Relaxed surfaces of Mg8Ga8F48NO3K4CsBaH4 (P1)

Miller indices refer to the conventional cell with roughly a = 10.3 Å, b = 10.3 Å, c = 10.2 Å, alpha = 89.9°, beta = 90.2°, gamma = 90.1°. A slab's termination, or an adsorbate's site, needn't be the most stable one. Unless it was free, the lattice is the bulk crystal's, which may come from another functional.

A (1-10) slab (2 Ba, 2 Cs, 96 F, 16 Ga, 8 H, 8 K, 16 Mg, 2 N and 6 O atoms), relaxed in r2SCAN with the first 64 atoms held:
156
Lattice="10.2156 0 0 0.0204 14.5104 0 0 0 30.5011" pbc="T T F"
O 6.194 3.869 12.557
K 6.866 10.907 12.816
H 5.533 3.29 12.961
H 6.035 4.728 12.98
N 2.463 7.349 13.149
F 8.95 1.347 13.444
F 1.367 2.319 13.379
F 1.277 5.068 13.427
F 8.857 5.961 13.43
F 8.902 8.633 13.412
F 1.315 9.512 13.375
F 1.299 12.246 13.378
F 8.913 13.206 13.407
Ga 7.669 0.039 13.847
Ga 2.552 3.711 13.78
Ga 7.626 7.324 13.832
Ga 2.535 10.913 13.772
F 3.912 2.445 14.064
F 3.822 12.232 14.116
F 6.465 1.402 14.25
F 3.746 5.094 14.185
F 3.775 9.562 14.158
F 6.408 13.214 14.19
F 6.37 6.01 14.27
F 6.404 8.673 14.263
H 9.211 10.16 14.564
H 9.223 11.7 14.567
K 8.206 3.62 14.727
O 8.885 10.931 15.049
F 4.318 0.096 15.452
Mg 5.084 1.894 15.617
F 1.904 3.648 15.575
F 5.751 3.716 15.604
F 8.3 7.308 15.643
Mg 4.995 9.08 15.618
F 1.909 10.904 15.578
F 5.719 10.941 15.65
Mg 5.024 12.803 15.58
F 8.298 0.003 15.662
Mg 5.015 5.511 15.672
F 4.222 7.308 15.682
K 1.795 0.063 16.289
K 1.373 7.245 16.369
F 3.657 12.385 16.939
F 6.385 1.43 17.035
F 3.696 2.264 16.954
F 6.387 8.608 17.046
F 6.392 13.26 17.009
F 3.709 5.025 17.053
F 6.33 5.98 17.095
F 3.771 9.632 17.065
Ga 2.521 3.632 17.405
Ga 2.508 10.976 17.398
Ga 7.606 0.126 17.459
Ga 7.645 7.222 17.452
Ba 7.617 10.925 17.457
F 8.922 1.364 17.849
F 1.275 2.282 17.798
F 1.251 4.954 17.781
F 8.916 5.937 17.813
F 1.28 9.602 17.798
F 1.211 12.29 17.786
F 8.892 8.613 17.867
F 8.853 13.236 17.927
F 5.329 11.039 7.939
F 4.49 7.415 8.035
F 4.478 0.113 8.072
F 5.475 3.795 8.259
F 2.83 2.783 8.419
F 2.809 10.009 8.437
F 8.331 14.455 8.412
F 8.356 6.962 8.452
Mg 4.92 5.657 8.615
Mg 4.793 9.289 8.642
Mg 4.995 12.801 8.564
Mg 4.679 1.963 8.671
K 0.748 7.252 9.123
K 0.691 14.284 9.132
F 6.406 1.393 9.532
F 3.385 5.124 9.525
F 6.47 8.642 9.454
F 3.501 12.353 9.604
F 6.312 5.949 9.844
F 6.285 13.218 9.857
Ga 7.665 7.369 10.1
Ga 7.674 14.464 10.111
Ga 2.534 3.539 10.175
Ga 2.609 10.743 10.182
Ba 7.525 3.615 10.346
F 1.033 4.706 10.309
F 1.139 11.929 10.333
F 4.146 2.454 10.434
F 4.206 9.689 10.403
F 9.031 8.559 10.499
F 8.911 1.378 10.552
F 1.395 2.121 10.563
F 1.453 9.344 10.628
F 8.882 13.154 10.615
F 8.806 5.872 10.707
F 0.736 14.415 11.79
F 7.033 0.146 11.927
F 3.001 3.994 11.935
F 0.729 7.199 11.885
F 7.042 7.415 11.923
F 9.489 3.565 12.027
Mg 10.199 9.098 11.99
F 3.083 11.154 11.962
Mg 10.207 12.609 11.974
Mg 0.069 1.718 12.059
Mg 10.186 5.398 12.054
F 9.446 10.852 12.051
Cs 3.789 14.502 12.368
O 3.306 7.378 12.473
F 0.784 7.236 19.066
F 3.212 11.185 19.146
F 6.888 0.035 19.241
F 3.238 3.594 19.202
F 0.814 0.04 19.28
Mg 10.161 1.832 19.288
Mg 0.017 5.421 19.279
F 6.998 7.387 19.272
Mg 0.098 9.032 19.311
F 9.53 10.891 19.296
F 9.564 3.643 19.359
Mg 0.091 12.751 19.36
O 6.189 10.814 19.802
Cs 3.877 6.8 19.907
H 5.423 10.279 20.093
H 6.099 11.662 20.283
O 3.539 13.99 20.5
F 8.842 1.201 20.642
F 1.46 4.925 20.599
F 8.956 8.528 20.606
F 1.369 12.117 20.688
F 9.072 5.962 20.824
F 1.39 9.512 20.751
F 9.001 13.151 20.819
F 1.113 2.3 20.867
Ga 2.518 3.43 20.918
F 4.042 9.514 20.893
Ga 2.708 10.783 20.912
N 2.757 0.074 20.984
Ga 7.694 7.156 21.022
Ga 7.6 14.373 20.972
F 3.598 1.883 21.23
F 6.455 5.858 21.331
F 6.532 12.924 21.343
H 8.999 4.243 21.743
H 8.943 2.722 21.841
K 8.097 10.693 21.843
F 3.59 4.347 22.012
F 6.771 0.916 22.163
K 6.03 3.399 22.183
F 3.454 11.8 22.153
O 8.696 3.527 22.319
F 7.142 8.252 22.32

A (1-10) slab (2 Ba, 2 Cs, 96 F, 16 Ga, 8 H, 8 K, 16 Mg, 2 N and 6 O atoms), relaxed in r2SCAN with the first 65 atoms held:
156
Lattice="10.2156 0 0 0.0204 14.5104 0 0 0 30.9242" pbc="T T F"
F 0.726 0.008 13.024
F 3.088 3.785 13.141
F 7.006 0.05 13.223
Mg 0.037 1.804 13.232
Mg 10.178 5.476 13.236
F 0.764 7.302 13.183
F 6.968 7.337 13.226
Mg 10.165 9.164 13.164
F 3.141 10.877 13.151
Mg 10.2 12.716 13.17
Cs 3.85 0.048 13.32
F 9.474 3.642 13.252
F 9.438 10.931 13.284
O 3.294 7.369 13.661
O 6.194 3.869 13.76
K 6.866 10.907 14.018
H 5.533 3.29 14.163
H 6.035 4.728 14.182
N 2.463 7.349 14.351
F 8.95 1.347 14.646
F 1.367 2.319 14.581
F 1.277 5.068 14.629
F 8.857 5.961 14.632
F 8.902 8.633 14.614
F 1.315 9.512 14.577
F 1.299 12.246 14.58
F 8.913 13.206 14.61
Ga 7.669 0.039 15.049
Ga 2.552 3.711 14.982
Ga 7.626 7.324 15.034
Ga 2.535 10.913 14.974
F 3.912 2.445 15.266
F 3.822 12.232 15.318
F 3.746 5.094 15.387
F 3.775 9.562 15.36
F 6.408 13.214 15.392
F 6.465 1.402 15.452
F 6.37 6.01 15.473
F 6.404 8.673 15.465
H 9.211 10.16 15.766
H 9.223 11.7 15.769
K 8.206 3.62 15.929
O 8.885 10.931 16.252
F 4.318 0.096 16.654
Mg 5.084 1.894 16.82
F 1.904 3.648 16.777
F 5.751 3.716 16.806
F 8.3 7.308 16.846
Mg 4.995 9.08 16.82
F 1.909 10.904 16.78
Mg 5.024 12.803 16.782
F 8.298 0.003 16.864
Mg 5.015 5.511 16.874
F 4.222 7.308 16.884
F 5.719 10.941 16.852
K 1.795 0.063 17.491
K 1.373 7.245 17.571
F 3.657 12.385 18.141
F 6.385 1.43 18.237
F 3.696 2.264 18.156
F 6.387 8.608 18.248
F 6.392 13.26 18.211
F 3.709 5.025 18.255
F 6.33 5.98 18.297
F 3.771 9.632 18.267
F 6.341 8.821 8.108
F 4.666 0.075 9.142
K 8.385 9.751 9.169
F 5.468 11.094 9.222
F 4.315 7.258 9.295
F 5.462 3.69 9.365
H 0.035 4.292 9.441
O 9.291 4.463 9.433
H 9.171 5.429 9.428
Mg 5.139 9.127 9.48
F 1.885 10.9 9.54
F 1.866 3.818 9.567
F 8.076 0.063 9.655
F 8.43 7.17 9.733
Mg 4.966 1.844 9.766
Mg 4.952 5.559 9.767
Mg 5.012 12.79 9.805
K 0.63 14.412 10.347
K 1.879 7.352 10.524
F 3.749 9.566 10.801
F 3.606 2.299 10.946
F 6.397 5.947 10.913
F 6.411 8.671 10.907
F 3.627 5.124 10.998
F 3.602 12.423 10.965
F 6.29 1.422 11.051
F 6.255 13.216 11.146
Ga 2.365 3.719 11.343
Ga 2.456 10.901 11.284
Ga 7.649 7.371 11.416
Ga 7.625 14.464 11.416
Ba 7.641 3.659 11.503
F 1.144 2.35 11.698
F 1.145 5.085 11.747
F 1.193 12.217 11.721
F 8.891 13.167 11.746
F 8.852 1.361 11.811
F 8.891 8.705 11.762
F 1.281 9.503 11.756
F 8.787 5.958 11.96
Ga 2.522 3.637 18.649
Ga 2.531 10.968 18.619
Ga 7.599 0.139 18.682
Ga 7.622 7.214 18.684
F 8.943 1.349 19.002
F 1.249 4.947 19.045
F 8.917 5.953 19.034
F 1.226 12.247 18.972
F 1.307 2.317 19.139
F 1.359 9.57 19.088
Ba 7.341 10.941 19.145
F 8.791 8.594 19.277
F 8.731 13.248 19.369
F 3.423 11.108 20.322
F 6.764 0.209 20.408
F 3.32 3.646 20.412
F 0.733 7.218 20.402
F 0.781 14.507 20.406
F 6.85 7.257 20.47
F 9.593 10.861 20.46
Mg 10.136 1.772 20.553
Mg 10.142 5.38 20.559
Mg 0.203 9.075 20.622
Mg 0.153 12.687 20.589
F 9.447 3.577 20.674
Cs 3.658 6.885 21.412
F 6.899 12.323 21.406
O 3.164 14.188 21.473
F 8.703 1.033 21.758
F 1.398 4.807 21.839
O 6.774 9.504 21.839
F 1.537 12.083 21.797
F 8.777 6.121 21.851
F 1.686 9.493 21.911
Ga 7.675 13.937 21.9
F 1.271 2.16 22.053
K 6.552 2.606 22.073
Ga 2.596 3.395 22.115
Ga 7.729 7.629 22.072
F 9.196 8.687 22.139
H 5.807 9.561 22.092
Ga 2.924 10.855 22.106
F 9.24 13.062 22.169
F 4.264 9.586 22.328
H 7.206 10.257 22.27
F 3.826 1.929 22.365
N 3.177 0.034 22.491
F 6.593 0.107 23.146
F 3.663 4.384 23.134
F 3.66 12.024 23.217
F 6.574 7.126 23.288
